Relaxed structures: P-4m2 AlInAs2(001) [zincblende (100)] on P-3m1 MgBe2N2(10-11)

4 cells of AlInAs2(001) on 4 of MgBe2N2(10-11), with [1-10] along [1-210]; the film is strained by +0.3% and −3.4% in the plane and +1.7% along its normal. The learned potential PET-MAD placed the film on the substrate, for up to three pairs of terminations. DFT then relaxed up to 6 Å on each side of the interface, with the rest of the substrate held and the rest of the film rigid, and the same atoms of each slab alone.

The interface (16 Al, 32 As, 56 Be, 16 In, 28 Mg and 56 N atoms), relaxed in r2SCAN+rVV10:
204
Lattice="-5.8744 0 0 0 -11.3149 0 0 0 51.84" pbc="T T F"
Be -2.939 -9.276 6.762
Be -0.002 -9.276 6.762
Be -4.407 -3.618 6.762
Be -1.47 -3.618 6.762
N -4.407 -8.495 7.055
N -1.469 -8.495 7.055
Mg -2.937 -6.801 7.133
Mg 0 -6.801 7.133
N -2.938 -2.837 7.055
N -0.001 -2.837 7.055
Mg -4.406 -1.143 7.133
Mg -1.469 -1.143 7.133
N -2.938 -10.852 7.365
N -0.001 -10.852 7.365
N -4.407 -5.194 7.365
N -1.47 -5.194 7.365
Be -4.407 -10.118 7.91
Be -1.47 -10.118 7.91
Be -2.938 -4.461 7.91
Be -0.001 -4.461 7.91
Be -4.406 -8.151 8.804
Be -1.469 -8.151 8.804
Be -2.937 -2.494 8.804
Be 0 -2.494 8.804
N -2.938 -7.353 9.342
N -0.001 -7.353 9.342
N -4.406 -1.696 9.342
N -1.469 -1.696 9.342
Mg -4.406 -5.721 9.478
Mg -1.469 -5.721 9.478
Mg -2.937 -0.064 9.478
Mg 0 -0.064 9.478
N -4.406 -9.738 9.626
N -1.469 -9.738 9.626
N -2.937 -4.08 9.626
N 0 -4.08 9.626
Be -2.938 -8.934 10.148
Be 0 -8.934 10.148
Be -4.406 -3.276 10.148
Be -1.469 -3.276 10.148
Be -2.937 -7.013 11.067
Be 0 -7.013 11.067
Be -4.406 -1.355 11.067
Be -1.469 -1.355 11.067
N -4.406 -6.204 11.609
N -1.469 -6.204 11.609
N -2.937 -0.546 11.609
N 0 -0.546 11.609
Mg -4.406 -10.232 11.738
Mg -1.469 -10.232 11.738
Mg -2.937 -4.575 11.738
Mg 0 -4.575 11.738
N -2.937 -8.604 11.868
N 0 -8.604 11.868
N -4.406 -2.946 11.868
N -1.469 -2.946 11.868
Be -4.406 -7.794 12.409
Be -1.469 -7.794 12.409
Be -2.937 -2.136 12.409
Be 0 -2.136 12.409
Be -4.406 -5.869 13.339
Be -1.469 -5.869 13.339
Be -2.937 -0.212 13.339
Be 0 -0.212 13.339
N -4.406 -10.717 13.881
N -1.469 -10.717 13.881
N -2.937 -5.06 13.881
N 0 -5.06 13.881
Mg -2.937 -9.088 14.01
Mg 0 -9.088 14.01
Mg -4.406 -3.431 14.01
Mg -1.469 -3.431 14.01
N -4.406 -7.46 14.14
N -1.469 -7.46 14.14
N -2.937 -1.802 14.14
N 0 -1.802 14.14
Be -2.937 -6.65 14.682
Be 0 -6.65 14.682
Be -4.406 -0.993 14.682
Be -1.469 -0.993 14.682
Be -4.406 -10.383 15.611
Be -1.469 -10.383 15.611
Be -2.937 -4.726 15.611
Be 0 -4.726 15.611
N -2.937 -9.574 16.153
N 0 -9.574 16.153
N -4.406 -3.916 16.153
N -1.469 -3.916 16.153
Mg -4.406 -7.945 16.282
Mg -1.469 -7.945 16.282
Mg -2.937 -2.287 16.282
Mg 0 -2.287 16.282
N -2.937 -6.316 16.412
N 0 -6.316 16.412
N -4.406 -0.659 16.412
N -1.469 -0.659 16.412
Be -2.937 -11.164 16.954
Be 0 -11.164 16.954
Be -4.406 -5.507 16.954
Be -1.469 -5.507 16.954
Be -2.935 -9.243 17.889
Be -0.007 -9.243 17.881
Be -4.395 -3.583 17.887
Be -1.466 -3.586 17.892
N -4.394 -8.428 18.416
N -1.479 -8.438 18.424
N -2.926 -2.771 18.426
N 0 -2.767 18.435
Mg -5.868 -6.804 18.557
Mg -2.937 -6.793 18.55
Mg -4.415 -1.135 18.563
Mg -1.455 -1.139 18.555
N -2.934 -10.84 18.689
N -0.007 -10.83 18.676
N -4.4 -5.174 18.677
N -1.458 -5.178 18.684
Be -4.431 -10.034 19.216
Be -1.453 -10.039 19.23
Be -5.849 -4.372 19.22
Be -2.938 -4.393 19.224
Be -4.405 -8.085 20.148
Be -1.484 -8.091 20.15
Be -5.798 -2.43 20.184
Be -2.982 -2.444 20.154
N -0.002 -7.349 20.673
N -4.385 -1.658 20.713
N -2.916 -7.313 20.779
N -1.486 -1.696 20.826
Mg -2.978 -0.012 20.822
N -4.42 -9.693 20.908
Mg -1.417 -5.709 20.876
N -2.92 -4.065 20.919
N -5.845 -4.021 20.946
N -1.485 -9.687 20.979
Mg -4.418 -5.71 20.987
Mg -5.835 -0.062 21.116
Be -1.458 -3.354 21.193
Be -5.871 -8.93 21.255
Be -2.985 -8.952 21.392
Be -4.361 -3.249 21.464
In -1.82 -1.654 23.24
In -1.978 -7.33 23.345
As -0.144 -11.26 24.018
As -0.208 -5.643 23.962
As -3.638 -3.259 23.992
As -3.617 -9.064 24.07
Al -4.857 -7.321 25.421
Al -1.914 -4.468 25.414
Al -4.826 -1.628 25.449
Al -1.868 -10.146 25.466
As -0.428 -8.71 26.832
As -3.366 -5.906 26.791
As -0.445 -3.052 26.802
As -3.343 -0.245 26.831
In -4.834 -10.138 28.434
In -1.896 -7.309 28.434
In -4.834 -4.48 28.434
In -1.896 -1.652 28.434
As -3.366 -8.722 30.06
As -0.429 -5.894 30.06
As -3.366 -3.065 30.06
As -0.429 -0.236 30.06
Al -1.899 -10.14 31.433
Al -4.836 -7.312 31.433
Al -1.899 -4.483 31.433
Al -4.836 -1.654 31.433
As -0.431 -8.725 32.804
As -3.368 -5.896 32.804
As -0.431 -3.067 32.804
As -3.368 -0.239 32.804
In -4.834 -10.138 34.432
In -1.896 -7.309 34.432
In -4.834 -4.48 34.432
In -1.896 -1.652 34.432
As -3.366 -8.722 36.057
As -0.429 -5.894 36.057
As -3.366 -3.065 36.057
As -0.429 -0.236 36.057
Al -1.899 -10.14 37.43
Al -4.836 -7.312 37.43
Al -1.899 -4.483 37.43
Al -4.836 -1.654 37.43
As -0.431 -8.725 38.802
As -3.368 -5.896 38.802
As -0.431 -3.067 38.802
As -3.368 -0.239 38.802
In -4.834 -10.138 40.429
In -1.896 -7.309 40.429
In -4.834 -4.48 40.429
In -1.896 -1.652 40.429
As -3.373 -8.74 42.049
As -3.373 -3.083 42.049
As -0.418 -5.88 42.053
As -0.418 -0.222 42.053
Al -4.835 -7.317 43.44
Al -4.835 -1.659 43.44
Al -1.899 -10.141 43.458
Al -1.899 -4.484 43.458
As -0.717 -8.423 44.898
As -3.076 -6.208 44.897
As -0.717 -2.766 44.898
As -3.076 -0.55 44.897
In -4.843 -10.155 45.126
In -4.843 -4.497 45.126

The strained slab of P-4m2 AlInAs2(001) [zincblende (100)] alone (16 Al, 32 As and 16 In atoms), relaxed in r2SCAN+rVV10:
64
Lattice="-5.8744 0 0 0 -11.3149 0 0 0 34.56" pbc="T T F"
In -1.796 -7.264 6.503
In -1.793 -1.608 6.502
As -0.046 -11.209 6.822
As -3.543 -8.978 6.824
As -0.049 -5.548 6.821
As -3.54 -3.322 6.821
Al -1.795 -10.094 8.287
Al -4.735 -7.264 8.266
Al -1.796 -4.436 8.289
Al -4.731 -1.609 8.266
As -0.332 -8.668 9.667
As -3.258 -5.866 9.667
As -0.331 -3.009 9.667
As -3.257 -0.207 9.666
In -4.732 -10.097 11.286
In -1.795 -7.268 11.286
In -4.732 -4.439 11.286
In -1.795 -1.61 11.286
As -3.265 -8.681 12.912
As -0.328 -5.852 12.912
As -3.265 -3.024 12.912
As -0.328 -0.195 12.912
Al -1.798 -10.099 14.285
Al -4.735 -7.27 14.285
Al -1.798 -4.442 14.285
Al -4.735 -1.613 14.285
As -0.33 -8.684 15.656
As -3.267 -5.855 15.656
As -0.33 -3.026 15.656
As -3.267 -0.198 15.656
In -4.732 -10.097 17.283
In -1.795 -7.268 17.283
In -4.732 -4.439 17.283
In -1.795 -1.61 17.283
As -3.265 -8.681 18.909
As -0.328 -5.852 18.909
As -3.265 -3.024 18.909
As -0.328 -0.195 18.909
Al -1.798 -10.099 20.282
Al -4.735 -7.27 20.282
Al -1.798 -4.442 20.282
Al -4.735 -1.613 20.282
As -0.33 -8.684 21.653
As -3.267 -5.855 21.653
As -0.33 -3.026 21.653
As -3.267 -0.198 21.653
In -4.732 -10.097 23.28
In -1.795 -7.268 23.28
In -4.732 -4.439 23.28
In -1.795 -1.61 23.28
As -3.272 -8.699 24.901
As -0.316 -5.838 24.904
As -3.272 -3.041 24.901
As -0.316 -0.181 24.904
Al -1.798 -10.1 26.309
Al -4.733 -7.276 26.291
Al -1.798 -4.442 26.309
Al -4.733 -1.618 26.291
As -0.615 -8.382 27.749
As -2.975 -6.167 27.749
As -0.615 -2.725 27.749
As -2.975 -0.509 27.749
In -4.742 -10.113 27.978
In -4.742 -4.456 27.978
